Relaxed point defects in ScCrO3 (Pnma)

Each is one defect in a periodic cell, named by the atoms that it adds and removes. Nearby atoms may have rearranged, and its site needn't be the most stable one. Unless it was free, the lattice is the bulk crystal's, which may come from another functional.

One Sc vacancy (Cr16O48Sc15, net moment 1.3 μB), relaxed in r2SCAN:
79
Lattice="0 0 10.0347 5.3569 -7.3869 -5.0174 5.3569 7.3869 5.0174" pbc="T T T"
Cr 5.364 -7.345 -4.945
Cr 7.974 -3.772 -2.513
O 6.415 -3.133 -1.528
O 3.718 -3.206 -0.938
O 5.057 -5.54 -0.534
Sc 7.645 -1.854 -0.145
Sc 2.281 -1.802 -0.104
Cr 5.375 -7.31 -0.049
Cr 5.375 -3.771 -0.049
Cr 5.344 -0.014 -0.004
O 5.653 -1.881 0.668
O 1.75 0.365 0.787
O 7.006 -4.22 0.92
O 6.976 0.509 0.931
O 9.61 0.449 1.453
O 4.348 -4.172 1.577
O 4.307 0.503 1.579
O 8.333 -1.859 1.809
O 2.964 -1.821 1.854
Sc 5.744 -5.54 2.388
Sc 5.735 1.847 2.361
Cr 2.689 -3.689 2.51
Cr 8.027 -3.693 2.5
Cr 8.032 -0.009 2.495
Cr 2.617 0.079 2.505
Sc 4.959 -1.859 2.629
O 2.461 1.847 3.142
O 7.713 1.847 3.176
O 6.354 -3.204 3.445
O 6.385 -0.535 3.445
O 6.385 4.229 3.445
O 1.058 -0.56 3.489
O 3.749 -3.154 4.069
O 3.675 -0.464 4.081
O 9.074 -0.487 4.08
O 3.675 4.158 4.081
O 5.058 -5.54 4.339
O 5.067 1.847 4.319
Sc 7.638 -1.891 4.913
Sc 2.288 -1.84 4.872
Cr 5.355 -0.004 5.013
Cr 5.355 3.698 5.013
Cr 5.364 -3.735 5.09
Sc 3.095 1.847 5.145
Sc 8.386 1.847 5.113
O 5.658 -1.852 5.721
O 5.658 5.546 5.721
O 7.106 -4.059 5.805
O 1.649 0.526 5.937
O 7.007 0.509 5.951
O 7.007 3.184 5.951
O 4.253 -4.142 6.47
O 4.324 0.525 6.587
O 9.705 0.478 6.595
O 4.324 3.168 6.587
O 2.976 -1.834 6.827
O 8.321 -1.872 6.871
Sc 5.753 1.847 7.411
Cr 2.675 -3.684 7.512
Cr 2.67 -0.001 7.517
Cr 8.046 -0.004 7.527
Sc 4.957 -1.861 7.666
Sc 4.957 5.555 7.666
O 2.361 1.847 8.209
O 7.744 1.847 8.22
O 0.997 -0.489 8.462
O 6.383 -0.493 8.453
O 6.383 4.187 8.453
O 3.732 -0.547 9.06
O 9.106 -0.54 9.086
O 3.732 4.24 9.06
O 5.026 1.847 9.35
Cr 5.344 3.708 10.031
Sc 3.048 1.847 10.149
Sc 8.443 1.847 10.207
O 5.653 5.574 10.703
O 6.976 3.184 10.966
O 4.307 3.191 11.613
Sc 4.959 5.552 12.664
